Relaxed crystal structures

MgCoCuZn2As3 (Pmm2), relaxed in r2SCAN+rVV10:
{"group": "Pmm2", "cell": {"a": 3.928, "b": 4.032, "c": 17.596}, "sites": [["Co", "1a", 0, 0, 0], ["Co", "1d", 0.5, 0.5, -0.0036], ["As", "1b", 0, 0.5, 0.07], ["Mg", "1c", 0.5, 0, 0.1023], ["Mg", "1b", 0, 0.5, 0.2278], ["As", "1c", 0.5, 0, 0.2502], ["Cu", "1a", 0, 0, 0.3376], ["Cu", "1d", 0.5, 0.5, 0.3425], ["As", "1b", 0, 0.5, 0.4216], ["Zn", "1a", 0, 0, 0.5], ["As", "1c", 0.5, 0, 0.5864], ["Zn", "1a", 0, 0, 0.6856], ["Zn", "1d", 0.5, 0.5, 0.6618], ["As", "1b", 0, 0.5, 0.7637], ["Zn", "1d", 0.5, 0.5, 0.8457], ["As", "1c", 0.5, 0, 0.93]]}

MgCoCuZn2As3 (P1), relaxed in r2SCAN+rVV10:
{"group": "P1", "cell": {"a": 5.916, "b": 6.011, "c": 37.288, "alpha": 88.33, "beta": 87.93, "gamma": 90.4}, "sites": [["Co", "1a", 0, 0, 0], ["Co", "1a", 0.4887, 0.4993, -0.0004], ["As", "1a", 0.633, 0.852, 0.0055], ["As", "1a", 0.8531, 0.3527, 0.0059], ["As", "1a", 0.135, 0.6394, 0.9842], ["As", "1a", 0.3613, 0.1392, 0.9841], ["Co", "1a", 0.9766, 0.2258, 0.0656], ["Co", "1a", 0.4806, 0.7258, 0.0653], ["As", "1a", 0.6097, 0.0838, 0.0772], ["As", "1a", 0.8411, 0.5831, 0.0773], ["As", "1a", 0.1179, 0.8672, 0.0538], ["As", "1a", 0.3452, 0.367, 0.0538], ["Co", "1a", 0.9632, 0.4535, 0.1323], ["Co", "1a", 0.4615, 0.9541, 0.1324], ["As", "1a", 0.5909, 0.3183, 0.1487], ["As", "1a", 0.8254, 0.818, 0.1487], ["As", "1a", 0.0988, 0.0957, 0.1222], ["As", "1a", 0.3314, 0.5955, 0.1221], ["Co", "1a", 0.9432, 0.7722, 0.2085], ["Co", "1a", 0.4445, 0.2724, 0.2086], ["As", "1a", 0.5773, 0.6284, 0.2188], ["As", "1a", 0.8052, 0.1282, 0.2187], ["As", "1a", 0.0796, 0.4078, 0.1928], ["As", "1a", 0.3161, 0.9073, 0.1928], ["Co", "1a", 0.9193, 0.9865, 0.2727], ["Co", "1a", 0.4369, 0.4861, 0.2728], ["As", "1a", 0.5459, 0.8503, 0.2896], ["As", "1a", 0.8015, 0.3503, 0.2899], ["As", "1a", 0.0707, 0.6341, 0.263], ["As", "1a", 0.2902, 0.1336, 0.263], ["As", "1a", 0.9393, 0.8753, 0.3345], ["As", "1a", 0.3866, 0.3741, 0.3348], ["Mg", "1a", 0.6063, 0.6519, 0.3734], ["Mg", "1a", 0.7047, 0.1524, 0.372], ["Zn", "1a", 0.3144, -0.0186, 0.3464], ["Zn", "1a", 0.0102, 0.4889, 0.3474], ["As", "1a", 0.396, 0.9414, 0.4139], ["As", "1a", 0.8988, 0.4159, 0.4142], ["Mg", "1a", 0.1404, 0.6708, 0.4509], ["Mg", "1a", 0.6386, 0.169, 0.4579], ["Zn", "1a", 0.6391, 0.6712, 0.4493], ["As", "1a", 0.8677, 0.887, 0.4952], ["As", "1a", 0.3878, 0.4327, 0.4951], ["Mg", "1a", 0.1213, 0.1525, 0.5306], ["Mg", "1a", 0.1179, 0.6512, 0.5359], ["Mg", "1a", 0.6167, 0.6514, 0.5413], ["As", "1a", 0.342, 0.899, 0.5784], ["As", "1a", 0.8733, 0.3873, 0.578], ["Mg", "1a", 0.0986, 0.1371, 0.6202], ["Mg", "1a", 0.0911, 0.6384, 0.622], ["Mg", "1a", 0.599, 0.137, 0.6172], ["As", "1a", 0.8355, 0.8846, 0.6626], ["As", "1a", 0.3412, 0.3834, 0.6619], ["Zn", "1a", 0.0877, 0.1178, 0.7007], ["Zn", "1a", 0.5656, 0.1362, 0.7026], ["Zn", "1a", 0.5892, 0.6193, 0.7005], ["Cu", "1a", 0.8344, 0.3592, 0.7398], ["Cu", "1a", 0.8053, 0.8888, 0.7379], ["Cu", "1a", 0.2798, 0.4104, 0.7369], ["Cu", "1a", 0.3291, 0.8516, 0.7398], ["Zn", "1a", 0.0769, 0.1025, 0.7745], ["Zn", "1a", 0.0326, 0.6396, 0.7755], ["Zn", "1a", 0.5342, 0.1397, 0.7746], ["Zn", "1a", 0.5741, 0.6, 0.7743], ["Cu", "1a", 0.8188, 0.3372, 0.8133], ["Cu", "1a", 0.7723, 0.8911, 0.8122], ["Cu", "1a", 0.2732, 0.3858, 0.8119], ["Cu", "1a", 0.3184, 0.8418, 0.8126], ["Zn", "1a", 0.0599, 0.0841, 0.8495], ["Zn", "1a", 0.0143, 0.631, 0.8486], ["Zn", "1a", 0.5153, 0.1288, 0.8495], ["Zn", "1a", 0.5601, 0.5853, 0.8478], ["Cu", "1a", 0.799, 0.3337, 0.8875], ["Zn", "1a", 0.7552, 0.8693, 0.8891], ["Zn", "1a", 0.2538, 0.3764, 0.8877], ["Cu", "1a", 0.3055, 0.822, 0.8859], ["Zn", "1a", 0.5346, 0.5819, 0.9335], ["Zn", "1a", 0.9897, 0.0988, 0.9352], ["Zn", "1a", -0.0022, 0.6144, 0.9247], ["Zn", "1a", 0.4981, 0.1143, 0.9232]]}

MgCoCuZn2As3 (R3m), relaxed in r2SCAN+rVV10:
{"group": "R3m", "cell": {"a": 3.982, "c": 30.052}, "sites": [["As", "3a", 0, 0, 0], ["Zn", "3a", 0, 0, 0.6962], ["Cu", "3a", 0, 0, 0.0822], ["As", "3a", 0, 0, 0.7811], ["Co", "3a", 0, 0, 0.475], ["Zn", "3a", 0, 0, 0.8643], ["As", "3a", 0, 0, 0.5591], ["Mg", "3a", 0, 0, 0.2798]]}

MgCoCuZn2As3 (R-3m), relaxed in r2SCAN+rVV10:
{"group": "R-3m", "cell": {"a": 3.978, "c": 59.782}, "sites": [["As", "3a", 0, 0, 0], ["As", "3b", 0, 0, 0.5], ["Co", "6c", 0, 0, 0.3458], ["Zn", "6c", 0, 0, 0.042], ["As", "6c", 0, 0, 0.3883], ["Mg", "6c", 0, 0, 0.2502], ["As", "6c", 0, 0, 0.1094], ["Zn", "6c", 0, 0, 0.4581], ["Cu", "6c", 0, 0, 0.1513]]}

MgCoCuZn2As3 (P21/m), relaxed in r2SCAN+rVV10:
{"group": "P2_1/m", "cell": {"a": 6.933, "b": 3.985, "c": 10.198, "beta": 103.37}, "sites": [["As", "2e", 0.2391, 0.25, 0.0034], ["Co", "2e", 0.9402, 0.25, 0.0818], ["Cu", "2e", 0.4508, 0.75, 0.0824], ["Zn", "2e", 0.3303, 0.25, 0.2576], ["Zn", "2e", 0.8344, 0.75, 0.25], ["As", "2e", 0.0252, 0.25, 0.3382], ["As", "2e", 0.5302, 0.75, 0.3355], ["Mg", "2e", 0.7503, 0.25, 0.5002]]}

MgCoCuZn2As3 (C2/m), relaxed in r2SCAN+rVV10:
{"group": "C2/m", "cell": {"a": 6.973, "b": 3.913, "c": 19.343, "beta": 94.5}, "sites": [["Mg", "4i", 0.0415, 0, 0.177], ["Co", "4i", 0.234, 0, 0.5498], ["Cu", "4i", 0.4194, 0, 0.3819], ["Zn", "4i", 0.2686, 0, 0.688], ["Zn", "4i", 0.3474, 0, 0.0429], ["As", "4i", 0.0962, 0, 0.4374], ["As", "4i", 0.3122, 0, 0.9088], ["As", "4i", 0.3895, 0, 0.2566]]}
